Relaxed structures: Fm-3m TiC(100) on Fm-3m Au(100)

8 cells of TiC(100) on 9 of Au(100), with [010] along [011]; the film is strained by +0.8% and +0.8% in the plane and −0.2% along its normal. The learned potential PET-MAD placed the film on the substrate, for up to three pairs of terminations. DFT then relaxed up to 6 Å on each side of the interface, with the rest of the substrate held and the rest of the film rigid, and the same atoms of each slab alone.

The strained slab of Fm-3m TiC(100) alone (48 C and 48 Ti atoms), relaxed in r2SCAN+rVV10:
96
Lattice="8.722 0 0 0 8.722 0 0 0 24" pbc="T T F"
C 4.083 1.141 6.614
C 8.444 1.141 6.614
C 1.902 3.321 6.614
C 6.263 3.321 6.614
C 4.083 5.502 6.614
C 8.444 5.502 6.614
C 1.902 7.682 6.614
C 6.263 7.682 6.614
Ti 1.902 1.141 6.704
Ti 6.263 1.141 6.704
Ti 4.083 3.321 6.704
Ti 8.444 3.321 6.704
Ti 1.902 5.502 6.704
Ti 6.263 5.502 6.704
Ti 4.083 7.682 6.704
Ti 8.444 7.682 6.704
C 1.903 1.141 8.767
Ti 4.083 1.141 8.787
C 6.264 1.141 8.767
Ti 8.444 1.141 8.787
Ti 1.902 3.321 8.787
C 4.083 3.321 8.767
Ti 6.263 3.321 8.787
C 8.444 3.321 8.767
C 1.903 5.501 8.767
Ti 4.083 5.502 8.787
C 6.264 5.501 8.767
Ti 8.444 5.502 8.787
Ti 1.902 7.682 8.787
C 4.083 7.682 8.767
Ti 6.263 7.682 8.787
C 8.444 7.682 8.767
Ti 1.902 1.141 10.928
C 4.083 1.14 10.915
Ti 6.263 1.141 10.928
C 8.444 1.14 10.915
C 1.902 3.321 10.915
Ti 4.083 3.321 10.928
C 6.263 3.321 10.915
Ti 8.444 3.321 10.928
Ti 1.902 5.502 10.928
C 4.083 5.501 10.915
Ti 6.263 5.502 10.928
C 8.444 5.501 10.915
C 1.902 7.682 10.915
Ti 4.083 7.682 10.928
C 6.263 7.682 10.915
Ti 8.444 7.682 10.928
C 1.903 1.14 13.082
Ti 4.082 1.141 13.075
C 6.264 1.14 13.082
Ti 8.444 1.141 13.075
Ti 1.902 3.322 13.075
C 4.083 3.32 13.082
Ti 6.263 3.322 13.075
C 8.444 3.32 13.082
C 1.903 5.501 13.082
Ti 4.082 5.502 13.075
C 6.264 5.501 13.082
Ti 8.444 5.502 13.075
Ti 1.902 7.683 13.075
C 4.083 7.681 13.082
Ti 6.263 7.683 13.075
C 8.444 7.681 13.082
Ti 1.902 1.141 15.214
C 4.082 1.14 15.228
Ti 6.263 1.141 15.214
C 8.443 1.14 15.228
C 1.901 3.32 15.228
Ti 4.082 3.321 15.214
C 6.262 3.32 15.228
Ti 8.444 3.321 15.214
Ti 1.902 5.502 15.214
C 4.082 5.501 15.228
Ti 6.263 5.502 15.214
C 8.443 5.501 15.228
C 1.901 7.681 15.228
Ti 4.082 7.682 15.214
C 6.262 7.681 15.228
Ti 8.444 7.682 15.214
Ti 4.083 1.139 17.294
Ti 8.444 1.139 17.294
Ti 1.902 3.32 17.294
Ti 6.263 3.32 17.294
Ti 4.083 5.5 17.294
Ti 8.444 5.5 17.294
Ti 1.902 7.681 17.294
Ti 6.263 7.681 17.294
C 1.902 1.14 17.39
C 6.263 1.14 17.39
C 4.083 3.321 17.39
C 8.444 3.321 17.39
C 1.902 5.501 17.39
C 6.263 5.501 17.39
C 4.083 7.682 17.39
C 8.444 7.682 17.39
